Relaxed structures: Ru(0001) on YF3(001) (β-YF3 structure)

The metal film is strained to fit the substrate, and the learned potential PET-MAD placed it. DFT then relaxed the substrate's upper half and the film's two nearest planes, with the rest of the film rigid.

The substrate's slab alone (48 F and 16 Y atoms), relaxed in r2SCAN+rVV10:
64
Lattice="0 6.8384 0 -12.7287 0 0 0 0 27.79" pbc="T T F"
F -10.207 0.232 5.5
F -3.842 0.232 5.5
F -10.208 3.185 5.501
F -3.843 3.185 5.501
F -12.457 5.128 6.167
F -6.093 5.128 6.167
Y -8.748 1.709 6.3
Y -2.383 1.709 6.3
Y -10.352 5.128 6.665
Y -3.988 5.128 6.665
F -6.647 1.709 6.825
F -0.283 1.709 6.825
F -8.39 3.858 6.897
F -2.026 3.858 6.897
F -8.39 6.398 6.897
F -2.026 6.398 6.897
F -11.573 3.779 8.04
F -5.208 3.779 8.04
F -11.573 6.478 8.039
F -5.208 6.478 8.039
F -9.711 1.71 8.199
F -3.347 1.71 8.199
Y -7.102 5.129 8.245
Y -0.738 5.129 8.245
Y -11.897 1.71 8.853
Y -5.532 1.71 8.853
F -9.408 5.129 8.955
F -3.043 5.129 8.955
F -7.421 0.432 9.094
F -1.056 0.432 9.094
F -7.421 2.987 9.094
F -1.056 2.987 9.094
F -10.583 0.429 10.251
F -4.218 0.429 10.251
F -10.583 2.99 10.251
F -4.219 2.99 10.251
F -12.491 5.129 10.382
F -6.126 5.129 10.382
Y -8.741 1.71 10.508
Y -2.376 1.71 10.508
F -6.528 1.709 11.141
F -0.164 1.709 11.141
Y -10.265 5.129 11.101
Y -3.9 5.129 11.101
F -8.363 3.786 11.297
F -1.998 3.786 11.297
F -8.363 6.471 11.297
F -1.998 6.471 11.297
F -9.824 1.709 12.525
F -3.46 1.709 12.525
F -11.551 3.856 12.461
F -5.187 3.856 12.461
F -11.551 6.401 12.461
F -5.187 6.401 12.461
Y -7.147 5.128 12.679
Y -0.783 5.128 12.679
Y -11.932 1.709 13.042
Y -5.567 1.709 13.042
F -9.25 5.129 13.181
F -2.886 5.129 13.181
F -7.021 0.233 13.842
F -0.657 0.233 13.842
F -7.021 3.186 13.842
F -0.657 3.186 13.842

The strained film alone (56 Ru atoms), relaxed in r2SCAN+rVV10:
56
Lattice="0 6.8384 0 -12.7287 0 0 0 0 27.79" pbc="T T F"
Ru -8.68 0.227 15.96
Ru -11.408 0.716 15.96
Ru -1.407 1.204 15.96
Ru -4.134 1.693 15.96
Ru -6.862 2.181 15.96
Ru -9.589 2.67 15.96
Ru -12.317 3.158 15.96
Ru -2.316 3.646 15.96
Ru -5.043 4.135 15.96
Ru -7.771 4.623 15.96
Ru -10.499 5.112 15.96
Ru -0.497 5.6 15.96
Ru -3.225 6.089 15.96
Ru -5.953 6.577 15.96
Ru -4.457 0.201 18.019
Ru -7.185 0.689 18.019
Ru -9.912 1.177 18.019
Ru -12.64 1.666 18.019
Ru -2.639 2.154 18.019
Ru -5.366 2.643 18.019
Ru -8.094 3.131 18.019
Ru -10.822 3.62 18.019
Ru -0.82 4.108 18.019
Ru -3.548 4.597 18.019
Ru -6.275 5.085 18.019
Ru -9.003 5.574 18.019
Ru -11.731 6.062 18.019
Ru -1.73 6.551 18.019
Ru -8.679 0.241 20.157
Ru -11.407 0.729 20.157
Ru -1.406 1.218 20.157
Ru -4.133 1.706 20.157
Ru -6.861 2.195 20.157
Ru -9.589 2.683 20.157
Ru -12.316 3.172 20.157
Ru -2.315 3.66 20.157
Ru -5.043 4.148 20.157
Ru -7.77 4.637 20.157
Ru -10.498 5.125 20.157
Ru -0.497 5.614 20.157
Ru -3.224 6.102 20.157
Ru -5.952 6.591 20.157
Ru -4.436 0.241 22.285
Ru -7.164 0.729 22.285
Ru -9.892 1.218 22.285
Ru -12.619 1.706 22.285
Ru -2.618 2.195 22.285
Ru -5.346 2.683 22.285
Ru -8.073 3.171 22.285
Ru -10.801 3.66 22.285
Ru -0.8 4.148 22.285
Ru -3.527 4.637 22.285
Ru -6.255 5.125 22.285
Ru -8.982 5.614 22.285
Ru -11.71 6.102 22.285
Ru -1.709 6.591 22.285
